Relaxed crystal structures

GaGeS3 (P-31m), relaxed in r2SCAN+rVV10:
{"group": "P-31m", "cell": {"a": 6.073, "c": 6.454}, "sites": [["Ga", "2c", "1/3", "2/3", 0], ["Ge", "2e", 0, 0, 0.1792], ["S", "6k", 0.3595, 0, 0.2442]]}

GaSiS3 (P-31m), relaxed in r2SCAN+rVV10:
{"group": "P-31m", "cell": {"a": 5.981, "c": 6.436}, "sites": [["Ga", "2c", "1/3", "2/3", 0], ["Si", "2e", 0, 0, 0.173], ["S", "6k", 0.3483, 0, 0.2448]]}

InSnS3 (P-31m), relaxed in r2SCAN+rVV10:
{"group": "P-31m", "cell": {"a": 6.499, "c": 6.715}, "sites": [["In", "2c", "1/3", "2/3", 0], ["Sn", "2e", 0, 0, 0.1982], ["S", "6k", 0.3683, 0, 0.2547]]}

GaSnS3 (P-31m), relaxed in r2SCAN+rVV10:
{"group": "P-31m", "cell": {"a": 6.293, "c": 6.57}, "sites": [["Ga", "2c", "1/3", "2/3", 0], ["Sn", "2e", 0, 0, 0.2027], ["S", "6k", 0.384, 0, 0.2391]]}
